Relaxed structures: P4/mmm TiAlN2(001) [rock salt (100)] on Fm-3m TaN(100)

9 cells of TiAlN2(001) on 8 of TaN(100), with [010] along [001]; the film is strained by +0.1% and +0.1% in the plane and +0.2% along its normal. The learned potential PET-MAD placed the film on the substrate, for up to three pairs of terminations. DFT then relaxed up to 6 Å on each side of the interface, with the rest of the substrate held and the rest of the film rigid, and the same atoms of each slab alone.

The strained slab of P4/mmm TiAlN2(001) [rock salt (100)] alone (27 Al, 54 N and 27 Ti atoms), relaxed in r2SCAN+rVV10:
108
Lattice="6.2063 6.2063 0 -6.2063 6.2063 0 0 0 24" pbc="T T F"
N 0.774 0.941 6.725
N -1.295 3.009 6.725
N 2.843 3.009 6.725
N -3.363 5.078 6.725
N 0.774 5.078 6.725
N 4.912 5.078 6.725
N -1.295 7.147 6.725
N 2.843 7.147 6.725
N 0.774 9.216 6.725
Ti 0.774 3.009 6.761
Ti -1.295 5.078 6.761
Ti 2.843 5.078 6.761
Ti -3.363 7.147 6.761
Ti 0.774 7.147 6.761
Ti 4.912 7.147 6.761
Ti -1.295 9.216 6.761
Ti 2.843 9.216 6.761
Ti 0.774 11.284 6.761
Al 0.774 0.941 8.811
Al -1.294 3.009 8.811
N 0.774 3.009 8.801
Al 2.843 3.009 8.811
Al -3.363 5.078 8.811
N -1.295 5.078 8.801
Al 0.774 5.078 8.811
N 2.843 5.078 8.801
Al 4.912 5.078 8.811
N -3.363 7.147 8.801
Al -1.295 7.147 8.811
N 0.774 7.147 8.801
Al 2.843 7.147 8.811
N 4.912 7.146 8.801
N -1.294 9.215 8.801
Al 0.774 9.216 8.811
N 2.843 9.216 8.801
N 0.774 11.284 8.801
N 0.773 0.941 10.896
N -1.295 3.009 10.896
Ti 0.774 3.009 10.901
N 2.842 3.009 10.896
N -3.364 5.077 10.896
Ti -1.296 5.079 10.901
N 0.773 5.077 10.896
Ti 2.843 5.079 10.901
N 4.912 5.077 10.896
Ti -3.364 7.146 10.901
N -1.294 7.147 10.896
Ti 0.774 7.146 10.901
N 2.842 7.147 10.896
Ti 4.911 7.146 10.901
Ti -1.296 9.216 10.901
N 0.774 9.216 10.896
Ti 2.843 9.216 10.901
Ti 0.774 11.285 10.901
Al 0.774 0.94 12.987
Al -1.295 3.009 12.987
N 0.774 3.009 12.987
Al 2.842 3.009 12.987
Al -3.364 5.078 12.987
N -1.295 5.078 12.987
Al 0.774 5.078 12.987
N 2.842 5.078 12.987
Al 4.911 5.078 12.987
N -3.364 7.147 12.987
Al -1.295 7.147 12.987
N 0.774 7.147 12.987
Al 2.842 7.147 12.987
N 4.911 7.147 12.987
N -1.295 9.215 12.987
Al 0.774 9.215 12.987
N 2.842 9.215 12.987
N 0.774 11.284 12.987
N 0.773 0.94 15.063
N -1.296 3.008 15.063
Ti 0.773 3.008 15.069
N 2.842 3.008 15.063
N -3.364 5.077 15.063
Ti -1.296 5.077 15.069
N 0.773 5.077 15.063
Ti 2.842 5.077 15.069
N 4.911 5.077 15.063
Ti -3.364 7.145 15.069
N -1.296 7.146 15.063
Ti 0.773 7.145 15.069
N 2.842 7.146 15.063
Ti 4.911 7.145 15.069
Ti -1.296 9.214 15.069
N 0.773 9.215 15.063
Ti 2.842 9.214 15.069
Ti 0.773 11.283 15.069
Al 0.774 0.943 17.139
Al -1.295 3.011 17.139
Al 2.843 3.011 17.139
Al -3.364 5.08 17.139
Al 0.774 5.08 17.139
Al 4.911 5.08 17.139
Al -1.295 7.149 17.139
Al 2.843 7.149 17.139
Al 0.774 9.218 17.139
N 0.769 3.009 17.227
N -1.3 5.077 17.227
N 2.838 5.077 17.227
N -3.368 7.146 17.227
N 0.769 7.146 17.227
N 4.907 7.146 17.227
N -1.3 9.215 17.227
N 2.838 9.215 17.227
N 0.769 11.284 17.227

The interface (27 Al, 102 N, 48 Ta and 27 Ti atoms), relaxed in r2SCAN+rVV10:
204
Lattice="6.2063 6.2063 0 -6.2063 6.2063 0 0 0 38.4" pbc="T T F"
N -0.277 3.003 7.004
N 2.826 3.003 7.004
N -3.381 6.106 7.004
N -0.277 6.106 7.004
N 2.826 6.106 7.004
N 5.929 6.106 7.004
N -0.277 9.209 7.004
N 2.826 9.209 7.004
Ta 1.272 1.448 7.366
Ta -1.831 4.551 7.366
Ta 1.272 4.551 7.366
Ta 4.376 4.551 7.366
Ta -1.831 7.654 7.366
Ta 1.272 7.654 7.366
Ta 4.376 7.654 7.366
Ta 1.272 10.757 7.366
Ta -0.238 3.025 9.291
Ta 2.865 3.025 9.291
Ta -3.341 6.128 9.291
Ta -0.238 6.128 9.291
Ta 2.865 6.128 9.291
Ta 5.969 6.128 9.291
Ta -0.238 9.231 9.291
Ta 2.865 9.231 9.291
N 1.314 1.476 9.542
N -1.789 4.58 9.542
N 1.314 4.58 9.542
N 4.418 4.579 9.542
N -1.789 7.683 9.542
N 1.314 7.683 9.542
N 4.418 7.683 9.542
N 1.314 10.786 9.542
N -0.301 3.011 11.546
N 2.802 3.011 11.546
N -3.404 6.114 11.546
N -0.301 6.114 11.546
N 2.802 6.114 11.546
N 5.905 6.114 11.546
N -0.301 9.217 11.546
N 2.802 9.217 11.546
Ta 1.259 1.462 11.757
Ta -1.844 4.565 11.757
Ta 1.259 4.565 11.757
Ta 4.362 4.565 11.757
Ta -1.844 7.668 11.757
Ta 1.259 7.668 11.757
Ta 4.362 7.668 11.757
Ta 1.259 10.771 11.757
Ta -0.019 0.065 13.716
Ta 3.08 3.133 13.737
Ta -3.114 3.158 13.73
Ta -3.146 6.148 13.725
Ta 3.05 6.144 13.72
Ta -0.018 6.266 13.718
Ta -0.068 9.274 13.742
Ta -0.063 3.06 13.762
N 1.545 1.556 14.003
N 1.461 4.641 13.959
N -1.549 4.676 13.998
N 4.646 4.668 13.984
N -1.631 7.74 13.982
N 4.555 7.731 13.975
N 1.547 7.777 13.965
N 1.455 10.847 13.985
N -0.207 2.969 16.016
N 3.06 3.143 16.025
N -3.102 3.16 16.039
N -3.19 6.131 15.971
N 2.879 6.062 15.984
N 6.112 6.231 15.998
N 0.006 6.296 15.987
N -0.142 9.249 16.035
Ta 1.306 4.567 16.149
Ta 1.579 7.764 16.144
Ta 1.493 1.535 16.176
Ta -1.536 4.721 16.18
Ta 4.573 4.742 16.151
Ta -1.703 7.638 16.158
Ta 4.429 7.634 16.172
Ta 1.449 10.84 16.185
Ta 0.009 2.922 18.144
Ta -3.258 3.274 18.182
Ta -0.225 6.142 18.187
Ta 3.147 6.229 18.181
Ta -3.286 9.119 18.164
Ta 0.043 9.46 18.153
N 1.506 4.647 18.311
N 4.579 4.6 18.323
Ta -6.129 6.18 18.254
Ta -3.322 6.185 18.284
N 1.449 7.738 18.304
N -1.617 7.781 18.34
N 4.603 7.779 18.34
N -1.648 4.589 18.392
N 1.463 1.661 19.086
N 1.462 10.72 19.104
Al 1.433 1.978 20.962
Al -2.676 6.191 21.022
Al 1.432 10.406 20.976
N -0.558 6.183 21.067
N 3.43 6.196 21.058
Al 5.547 6.196 21.079
N -0.659 2.095 21.221
N -2.68 4.069 21.225
Al -0.641 4.109 21.235
N 1.431 4.103 21.239
Al 3.505 4.118 21.228
Al 1.432 6.189 21.199
N -2.674 8.313 21.221
Al -0.639 8.268 21.232
N 1.423 8.274 21.24
Al 3.502 8.267 21.229
N -0.661 10.288 21.22
N -4.793 6.195 21.336
Ti -4.775 6.193 23.248
Ti -0.578 2.064 23.267
Ti -2.768 4.112 23.26
N -0.656 4.133 23.322
Ti 1.432 4.08 23.262
N 3.518 4.136 23.322
N -2.678 6.19 23.31
Ti -0.6 6.189 23.295
N 1.43 6.19 23.325
Ti 3.457 6.193 23.304
N 5.535 6.191 23.305
N -0.657 8.247 23.323
N 3.517 8.247 23.322
Ti -2.768 8.269 23.256
Ti 1.43 8.3 23.261
Ti -0.578 10.316 23.263
N 1.431 2.04 23.396
N 1.43 10.343 23.391
Al 1.432 2.045 25.415
N -0.646 2.052 25.414
N -2.701 4.122 25.413
Al -0.643 4.119 25.381
N 1.43 4.128 25.416
Al 3.504 4.118 25.38
N -4.777 6.191 25.434
Al -2.706 6.191 25.371
N -0.634 6.19 25.403
Al 1.429 6.19 25.394
N 3.495 6.191 25.403
Al 5.567 6.19 25.371
N -2.7 8.259 25.413
Al -0.644 8.262 25.38
N 1.429 8.254 25.416
Al 3.503 8.264 25.381
N -0.646 10.33 25.413
Al 1.43 10.337 25.414
Ti -0.639 2.053 27.502
N 1.43 2.053 27.502
Ti -2.707 4.122 27.502
N -0.639 4.122 27.502
Ti 1.43 4.122 27.502
N 3.499 4.122 27.502
Ti -4.776 6.191 27.502
N -2.707 6.191 27.502
Ti -0.639 6.191 27.502
N 1.43 6.191 27.502
Ti 3.499 6.191 27.502
N 5.568 6.191 27.502
Ti -2.707 8.26 27.502
N -0.639 8.26 27.502
Ti 1.43 8.26 27.502
N 3.499 8.26 27.502
Ti -0.639 10.328 27.502
N 1.43 10.328 27.502
N -0.639 2.053 29.58
Al 1.43 2.053 29.58
N -2.708 4.122 29.58
Al -0.639 4.122 29.58
N 1.429 4.122 29.58
Al 3.499 4.122 29.58
N -4.777 6.19 29.58
Al -2.707 6.191 29.58
N -0.639 6.191 29.58
Al 1.43 6.191 29.58
N 3.498 6.19 29.58
Al 5.568 6.191 29.58
N -2.708 8.259 29.58
Al -0.639 8.26 29.58
N 1.429 8.259 29.58
Al 3.499 8.26 29.58
N -0.639 10.328 29.58
Al 1.43 10.328 29.58
Ti -0.644 2.051 31.586
N 1.425 2.051 31.634
Ti -2.713 4.119 31.586
N -0.643 4.12 31.634
Ti 1.425 4.119 31.586
N 3.494 4.12 31.634
Ti -4.781 6.188 31.586
N -2.712 6.189 31.634
Ti -0.644 6.188 31.586
N 1.425 6.189 31.634
Ti 3.494 6.188 31.586
N 5.563 6.189 31.634
Ti -2.713 8.257 31.586
N -0.643 8.258 31.634
Ti 1.425 8.257 31.586
N 3.494 8.258 31.634
Ti -0.644 10.326 31.586
N 1.425 10.326 31.634

The strained slab of P4/mmm TiAlN2(001) [rock salt (100)] alone (27 Al, 54 N and 27 Ti atoms), relaxed in r2SCAN+rVV10:
108
Lattice="6.2063 6.2063 0 -6.2063 6.2063 0 0 0 24" pbc="T T F"
N -0.758 2.011 6.732
N -2.826 4.08 6.732
N 1.311 4.08 6.732
N -4.896 6.149 6.732
N -0.758 6.149 6.732
N 3.38 6.148 6.732
N -2.827 8.217 6.732
N 1.311 8.217 6.732
N -0.758 10.286 6.732
Al 1.311 2.011 6.839
Al -0.757 4.08 6.84
Al 3.38 4.08 6.84
Al -2.826 6.148 6.84
Al 1.311 6.149 6.839
Al 5.449 6.149 6.84
Al -0.758 8.217 6.84
Al 3.38 8.217 6.84
Al 1.311 10.286 6.839
Ti -0.757 2.011 8.893
N 1.311 2.011 8.897
Ti -2.827 4.08 8.893
N -0.758 4.08 8.897
Ti 1.311 4.08 8.893
N 3.38 4.08 8.898
Ti -4.895 6.149 8.893
N -2.826 6.149 8.897
Ti -0.757 6.149 8.893
N 1.311 6.149 8.898
Ti 3.38 6.149 8.893
N 5.449 6.149 8.897
Ti -2.827 8.217 8.893
N -0.758 8.217 8.897
Ti 1.311 8.217 8.893
N 3.38 8.217 8.897
Ti -0.757 10.286 8.893
N 1.311 10.286 8.898
N -0.757 2.011 11.006
Al 1.312 2.011 10.992
N -2.826 4.08 11.006
Al -0.757 4.08 10.991
N 1.311 4.08 11.006
Al 3.38 4.08 10.991
N -4.895 6.148 11.006
Al -2.826 6.149 10.991
N -0.757 6.148 11.006
Al 1.311 6.149 10.992
N 3.38 6.148 11.006
Al 5.449 6.149 10.991
N -2.826 8.217 11.006
Al -0.757 8.217 10.991
N 1.312 8.217 11.006
Al 3.38 8.217 10.991
N -0.757 10.286 11.006
Al 1.312 10.286 10.992
Ti -0.757 2.011 13.093
N 1.312 2.011 13.093
Ti -2.826 4.08 13.093
N -0.757 4.08 13.093
Ti 1.312 4.08 13.093
N 3.38 4.08 13.093
Ti -4.895 6.148 13.093
N -2.826 6.148 13.093
Ti -0.757 6.148 13.093
N 1.312 6.148 13.093
Ti 3.38 6.148 13.093
N 5.449 6.148 13.093
Ti -2.826 8.217 13.093
N -0.757 8.217 13.093
Ti 1.312 8.217 13.093
N 3.38 8.217 13.093
Ti -0.757 10.286 13.093
N 1.312 10.286 13.093
N -0.758 2.011 15.17
Al 1.312 2.011 15.171
N -2.827 4.079 15.17
Al -0.757 4.08 15.171
N 1.311 4.079 15.17
Al 3.38 4.08 15.171
N -4.895 6.148 15.17
Al -2.826 6.149 15.171
N -0.758 6.148 15.17
Al 1.312 6.148 15.171
N 3.38 6.148 15.17
Al 5.449 6.149 15.171
N -2.827 8.217 15.17
Al -0.757 8.217 15.171
N 1.311 8.217 15.17
Al 3.381 8.217 15.171
N -0.758 10.286 15.17
Al 1.312 10.286 15.171
Ti -0.762 2.008 17.176
N 1.307 2.009 17.224
Ti -2.831 4.077 17.176
N -0.762 4.078 17.224
Ti 1.306 4.077 17.176
N 3.376 4.078 17.224
Ti -4.9 6.146 17.176
N -2.831 6.146 17.224
Ti -0.762 6.146 17.176
N 1.307 6.146 17.224
Ti 3.375 6.146 17.176
N 5.444 6.146 17.224
Ti -2.831 8.215 17.176
N -0.762 8.215 17.224
Ti 1.307 8.215 17.176
N 3.376 8.215 17.224
Ti -0.762 10.283 17.176
N 1.307 10.284 17.224
